Relaxed crystal structures

LaRhGe (P4/nmm), no spin, relaxed in r2SCAN+rVV10:
{"group": "P4/nmm", "origin": 2, "cell": {"a": 4.217, "c": 7.294}, "sites": [["La", "2c", 0.25, 0.25, 0.3152], ["Rh", "2a", 0.75, 0.25, 0], ["Ge", "2c", 0.25, 0.25, 0.8067]]}

LaPd2Al2 (P4/nmm), relaxed in r2SCAN+rVV10:
{"group": "P4/nmm", "origin": 2, "cell": {"a": 4.404, "c": 10.063}, "sites": [["La", "2c", 0.25, 0.25, 0.2478], ["Pd", "2a", 0.75, 0.25, 0], ["Pd", "2c", 0.25, 0.25, 0.6296], ["Al", "2b", 0.75, 0.25, 0.5], ["Al", "2c", 0.25, 0.25, 0.8788]]}

LaIr2As2 (P4/nmm), relaxed in r2SCAN+rVV10:
{"group": "P4/nmm", "origin": 2, "cell": {"a": 4.302, "c": 9.992}, "sites": [["La", "2c", 0.25, 0.25, 0.2543], ["Ir", "2a", 0.75, 0.25, 0], ["Ir", "2c", 0.25, 0.25, 0.6164], ["As", "2b", 0.75, 0.25, 0.5], ["As", "2c", 0.25, 0.25, 0.8614]]}

LaOs2As2 (P4/nmm), no spin, relaxed in r2SCAN+rVV10:
{"group": "P4/nmm", "origin": 2, "cell": {"a": 4.334, "c": 9.799}, "sites": [["La", "2c", 0.25, 0.25, 0.2565], ["Os", "2a", 0.75, 0.25, 0], ["Os", "2c", 0.25, 0.25, 0.6215], ["As", "2b", 0.75, 0.25, 0.5], ["As", "2c", 0.25, 0.25, 0.8725]]}

LaPt2Si2 (P4/nmm), relaxed in r2SCAN+rVV10:
{"group": "P4/nmm", "origin": 2, "cell": {"a": 4.295, "c": 9.825}, "sites": [["La", "2c", 0.25, 0.25, 0.2562], ["Pt", "2a", 0.75, 0.25, 0], ["Pt", "2c", 0.25, 0.25, 0.6201], ["Si", "2b", 0.75, 0.25, 0.5], ["Si", "2c", 0.25, 0.25, 0.8713]]}

LaIr2Ge2 (P4/nmm), relaxed in r2SCAN+rVV10:
{"group": "P4/nmm", "origin": 2, "cell": {"a": 4.278, "c": 10.117}, "sites": [["La", "2c", 0.25, 0.25, 0.2558], ["Ir", "2a", 0.75, 0.25, 0], ["Ir", "2c", 0.25, 0.25, 0.6268], ["Ge", "2b", 0.75, 0.25, 0.5], ["Ge", "2c", 0.25, 0.25, 0.8704]]}

LaPt2Ge2 (P4/nmm), relaxed in r2SCAN+rVV10:
{"group": "P4/nmm", "origin": 2, "cell": {"a": 4.405, "c": 9.918}, "sites": [["La", "2c", 0.25, 0.25, 0.2547], ["Pt", "2a", 0.75, 0.25, 0], ["Pt", "2c", 0.25, 0.25, 0.621], ["Ge", "2b", 0.75, 0.25, 0.5], ["Ge", "2c", 0.25, 0.25, 0.8714]]}
